Relaxed crystal structures

GeI2 (P63mc), relaxed in r2SCAN+D4:
{"group": "P6_3mc", "cell": {"a": 4.239, "c": 13.995}, "sites": [["Ge", "2b", "1/3", "2/3", 0], ["I", "2a", 0, 0, 0.1247], ["I", "2b", "1/3", "2/3", 0.3753]]}

CdI2 (P63mc), relaxed in r2SCAN+D4:
{"group": "P6_3mc", "cell": {"a": 4.264, "c": 13.956}, "sites": [["Cd", "2b", "1/3", "2/3", 0], ["I", "2a", 0, 0, 0.1231], ["I", "2b", "1/3", "2/3", 0.3769]]}

Li2Se (P63mc), relaxed in r2SCAN+D4:
{"group": "P6_3mc", "cell": {"a": 4.152, "c": 6.915}, "sites": [["Se", "2b", "1/3", "2/3", 0], ["Li", "2a", 0, 0, 0.1324], ["Li", "2b", "1/3", "2/3", 0.378]]}

LaSeF (P63/mmc), relaxed in r2SCAN+D4:
{"group": "P6_3/mmc", "cell": {"a": 4.214, "c": 8.213}, "sites": [["La", "2c", "1/3", "2/3", 0.25], ["Se", "2a", 0, 0, 0], ["F", "2d", "1/3", "2/3", 0.75]]}

NeLiBr (P63mc), relaxed in r2SCAN+D4:
{"group": "P6_3mc", "cell": {"a": 4.675, "c": 6.603}, "sites": [["Br", "2b", "1/3", "2/3", 0], ["Ne", "2a", 0, 0, 0.2402], ["Li", "2b", "1/3", "2/3", 0.3992]]}

HeLiBr (P63mc), relaxed in r2SCAN+D4:
{"group": "P6_3mc", "cell": {"a": 4.343, "c": 6.803}, "sites": [["Br", "2b", "1/3", "2/3", 0], ["He", "2a", 0, 0, 0.2416], ["Li", "2b", "1/3", "2/3", 0.3861]]}

HeLiBr (P63mc), relaxed in r2SCAN+rVV10:
{"group": "P6_3mc", "cell": {"a": 4.325, "c": 6.771}, "sites": [["Br", "2b", "1/3", "2/3", 0], ["He", "2a", 0, 0, 0.2421], ["Li", "2b", "1/3", "2/3", 0.3862]]}

ZnI2 (P63mc), relaxed in r2SCAN+D4:
{"group": "P6_3mc", "cell": {"a": 4.221, "c": 14.086}, "sites": [["Zn", "2b", "1/3", "2/3", 0.086], ["I", "2a", 0, 0, -0.005], ["I", "2b", "1/3", "2/3", 0.2587]]}

LaSI (P63mc), relaxed in r2SCAN+D4:
{"group": "P6_3mc", "cell": {"a": 4.543, "c": 11.867}, "sites": [["La", "2b", "1/3", "2/3", 0], ["S", "2a", 0, 0, 0.076], ["I", "2b", "1/3", "2/3", 0.3217]]}

LaSI (P63mc), relaxed in r2SCAN+D4:
{"group": "P6_3mc", "cell": {"a": 4.463, "c": 12.981}, "sites": [["La", "2b", "1/3", "2/3", 0], ["I", "2a", 0, 0, 0.1626], ["S", "2b", "1/3", "2/3", 0.4183]]}

LaSBr (P63mc), relaxed in r2SCAN+D4:
{"group": "P6_3mc", "cell": {"a": 4.402, "c": 12.084}, "sites": [["La", "2b", "1/3", "2/3", 0], ["Br", "2a", 0, 0, 0.1491], ["S", "2b", "1/3", "2/3", 0.4059]]}
